Relaxed structures: P-31m Ta2N(10-10) on Cmc21 Si2N2O(110)

1 cell of Ta2N(10-10) on 1 of Si2N2O(110), with [0001] along [001]; the film is strained by −1.2% and −1.5% in the plane and +1.3% along its normal. The learned potential PET-MAD placed the film on the substrate, for up to three pairs of terminations. DFT then relaxed up to 6 Å on each side of the interface, with the rest of the substrate held and the rest of the film rigid, and the same atoms of each slab alone.

The interface (25 N, 8 O, 16 Si and 18 Ta atoms), relaxed in r2SCAN+rVV10:
67
Lattice="4.8488 0 0 0 5.2174 0 0 0 44.8" pbc="T T F"
N 0.728 2.259 6.759
Si 2.231 2.621 7.175
O 2.815 4.103 7.285
N 3.181 1.462 7.917
Si 0.028 1.683 8.159
Si 2.426 0.007 8.438
N 0.745 0.19 8.726
O 0.22 2.77 9.393
Si 4.846 4.314 9.844
N 3.168 4.71 9.902
N 0.747 4.506 11.382
Si 2.42 4.879 11.446
O 2.679 1.174 11.976
N 3.174 3.775 12.537
Si 4.848 4.005 12.853
Si 2.423 2.328 13.091
N 0.749 2.558 13.407
O 0.255 5.16 13.967
Si 4.848 1.455 14.502
N 3.174 1.84 14.568
N 0.749 1.605 16.044
Si 2.423 1.991 16.109
O 2.679 3.503 16.645
N 3.174 0.887 17.205
Si 4.848 1.118 17.521
Si 2.423 4.658 17.759
N 0.749 4.888 18.075
O 0.255 2.272 18.636
Si 4.846 3.784 19.166
N 3.171 4.165 19.237
N 0.744 3.934 20.707
Si 2.425 4.285 20.788
O 2.733 0.543 21.38
N 3.163 3.156 21.864
Si 4.843 3.359 22.146
Si 2.426 1.718 22.466
N 0.721 1.884 22.629
O 0.26 4.461 23.333
Si 0.009 0.795 23.808
N 3.17 1.272 23.973
Ta 1.976 0.513 25.746
Ta 4.087 2.271 25.816
N 3.027 4.013 25.803
N 0.63 1.406 27.185
Ta 4.292 4.873 27.243
Ta 1.794 3.16 27.261
Ta 1.81 0.547 28.779
Ta 4.285 2.27 28.794
N 3.047 4.015 28.807
N 3.04 1.41 30.323
Ta 1.812 3.151 30.342
Ta 4.272 4.887 30.342
Ta 1.813 0.553 31.874
Ta 4.269 2.271 31.875
N 0.621 4.021 31.872
N 3.043 1.411 33.425
Ta 1.814 3.162 33.419
Ta 4.272 4.882 33.42
Ta 1.805 0.559 34.951
Ta 4.279 2.267 34.953
N 3.043 4.021 34.961
Ta 1.819 3.135 36.505
Ta 4.265 4.911 36.508
N 0.619 1.414 36.567
Ta 2.01 0.499 37.912
Ta 4.075 2.326 37.915
N 3.042 4.02 38.073

The strained slab of P-31m Ta2N(10-10) alone (9 N and 18 Ta atoms), relaxed in r2SCAN+rVV10:
27
Lattice="4.8488 0 0 0 5.2174 0 0 0 25.6" pbc="T T F"
N 3.01 4.003 6.631
Ta 1.947 0.456 6.783
Ta 4.072 2.331 6.784
N 0.585 1.394 8.118
Ta 1.787 3.127 8.152
Ta 4.233 4.879 8.152
Ta 1.778 0.535 9.706
Ta 4.242 2.253 9.707
N 3.01 4.003 9.735
N 3.01 1.394 11.255
Ta 1.78 3.141 11.257
Ta 4.24 4.864 11.258
Ta 1.781 0.536 12.801
Ta 4.236 2.254 12.802
N 0.588 4.004 12.799
Ta 1.782 3.145 14.346
Ta 4.24 4.865 14.347
N 3.011 1.394 14.352
Ta 1.772 0.543 15.878
Ta 4.246 2.25 15.88
N 3.011 4.004 15.888
Ta 1.786 3.118 17.432
Ta 4.233 4.894 17.435
N 0.587 1.397 17.494
Ta 1.978 0.482 18.839
Ta 4.043 2.309 18.842
N 3.01 4.003 19
